Relaxed structures: Y2CBr2

In Y2CBr2, one C atom in 7 was replaced by Si, Ge or As. All runs used one cell of 35 atoms, in which the atoms and the lattice relaxed.

Y2CBr2 (R-3m), relaxed in r2SCAN+D3(BJ):
{"group": "R-3m", "cell": {"a": 3.749, "c": 29.143}, "sites": [["Br", "6c", 0, 0, 0.2219], ["C", "3a", 0, 0, 0], ["Y", "6c", 0, 0, 0.379]]}

Y2CBr2 (R-3m), relaxed in rVV10:
{"group": "R-3m", "cell": {"a": 3.776, "c": 29.098}, "sites": [["Br", "6c", 0, 0, 0.2204], ["C", "3a", 0, 0, 0], ["Y", "6c", 0, 0, 0.3794]]}

Y2CBr2 (R-3m), relaxed in HSE06+D3(BJ):
{"group": "R-3m", "cell": {"a": 3.709, "c": 28.534}, "sites": [["Br", "6c", 0, 0, 0.2201], ["C", "3a", 0, 0, 0], ["Y", "6c", 0, 0, 0.3796]]}

Si substituting for C in Y2CBr2 (R-3m), 1 in 7, relaxed in r2SCAN+D3(BJ):
{"group": "R-3", "cell": {"a": 10.054, "c": 29.181}, "sites": [["Br", "6c", 0, 0, 0.2226], ["Br", "18f", 0.0489, 0.239, 0.8886], ["Br", "18f", 0.0572, 0.2377, 0.4459], ["C", "18f", 0.0435, 0.233, 0.6667], ["Si", "3a", 0, 0, 0], ["Y", "6c", 0, 0, 0.3784], ["Y", "18f", 0.044, 0.2364, 0.288], ["Y", "18f", 0.0515, 0.2552, 0.0487]]}

Si substituting for C in Y2CBr2 (R-3m), 1 in 7, relaxed in rVV10:
{"group": "R-3", "cell": {"a": 10.126, "c": 29.121}, "sites": [["Br", "6c", 0, 0, 0.2211], ["Br", "18f", 0.0488, 0.239, 0.8872], ["Br", "18f", 0.057, 0.2378, 0.4473], ["C", "18f", 0.0436, 0.2331, 0.6667], ["Si", "3a", 0, 0, 0], ["Y", "6c", 0, 0, 0.3788], ["Y", "18f", 0.0442, 0.2365, 0.2876], ["Y", "18f", 0.0515, 0.2551, 0.0491]]}

Si substituting for C in Y2CBr2 (R-3m), 1 in 7, relaxed in HSE06+D3(BJ):
{"group": "R-3", "cell": {"a": 9.95, "c": 28.576}, "sites": [["Br", "6c", 0, 0, 0.2209], ["Br", "18f", 0.0488, 0.2387, 0.887], ["Br", "18f", 0.0577, 0.2379, 0.4475], ["C", "18f", 0.0435, 0.2332, 0.6666], ["Si", "3a", 0, 0, 0], ["Y", "6c", 0, 0, 0.3789], ["Y", "18f", 0.0438, 0.2364, 0.2874], ["Y", "18f", 0.0517, 0.2555, 0.0494]]}

Ge substituting for C in Y2CBr2 (R-3m), 1 in 7, relaxed in r2SCAN+D3(BJ):
{"group": "R-3", "cell": {"a": 10.059, "c": 29.177}, "sites": [["Br", "6c", 0, 0, 0.2226], ["Br", "18f", 0.0489, 0.8099, 0.8887], ["Br", "18f", 0.0573, 0.8196, 0.4459], ["C", "18f", 0.0433, 0.8105, 0.6667], ["Ge", "3a", 0, 0, 0], ["Y", "6c", 0, 0, 0.3783], ["Y", "18f", 0.0441, 0.8077, 0.288], ["Y", "18f", 0.0516, 0.7959, 0.0487]]}

Ge substituting for C in Y2CBr2 (R-3m), 1 in 7, relaxed in rVV10:
{"group": "R-3", "cell": {"a": 10.135, "c": 29.121}, "sites": [["Br", "6c", 0, 0, 0.2212], ["Br", "18f", 0.0489, 0.8099, 0.8872], ["Br", "18f", 0.0575, 0.8198, 0.4474], ["C", "18f", 0.0433, 0.8104, 0.6667], ["Ge", "3a", 0, 0, 0], ["Y", "6c", 0, 0, 0.3787], ["Y", "18f", 0.0441, 0.8077, 0.2876], ["Y", "18f", 0.0517, 0.7955, 0.0492]]}

Ge substituting for C in Y2CBr2 (R-3m), 1 in 7, relaxed in HSE06+D3(BJ):
{"group": "R-3", "cell": {"a": 9.956, "c": 28.573}, "sites": [["Br", "6c", 0, 0, 0.2209], ["Br", "18f", 0.0489, 0.2387, 0.887], ["Br", "18f", 0.058, 0.2379, 0.4475], ["C", "18f", 0.0432, 0.2329, 0.6667], ["Ge", "3a", 0, 0, 0], ["Y", "6c", 0, 0, 0.3789], ["Y", "18f", 0.0438, 0.2363, 0.2874], ["Y", "18f", 0.0518, 0.2562, 0.0494]]}

As substituting for C in Y2CBr2 (R-3m), 1 in 7, spin-polarized, relaxed in r2SCAN+D3(BJ):
{"group": "R-3", "cell": {"a": 10.04, "c": 29.163}, "sites": [["As", "3a", 0, 0, 0], ["Br", "6c", 0, 0, 0.2224], ["Br", "18f", 0.0482, 0.2373, 0.8892], ["Br", "18f", 0.0565, 0.2374, 0.4462], ["C", "18f", 0.0461, 0.2358, 0.6667], ["Y", "6c", 0, 0, 0.3783], ["Y", "18f", 0.0441, 0.2366, 0.2877], ["Y", "18f", 0.052, 0.2587, 0.0483]]}

As substituting for C in Y2CBr2 (R-3m), 1 in 7, spin-polarized, relaxed in rVV10:
{"group": "R-3", "cell": {"a": 10.119, "c": 29.102}, "sites": [["As", "3a", 0, 0, 0], ["Br", "6c", 0, 0, 0.2209], ["Br", "18f", 0.0482, 0.8108, 0.8877], ["Br", "18f", 0.0566, 0.8191, 0.4477], ["C", "18f", 0.0461, 0.8104, 0.6667], ["Y", "6c", 0, 0, 0.3787], ["Y", "18f", 0.0441, 0.8076, 0.2873], ["Y", "18f", 0.052, 0.7929, 0.0488]]}
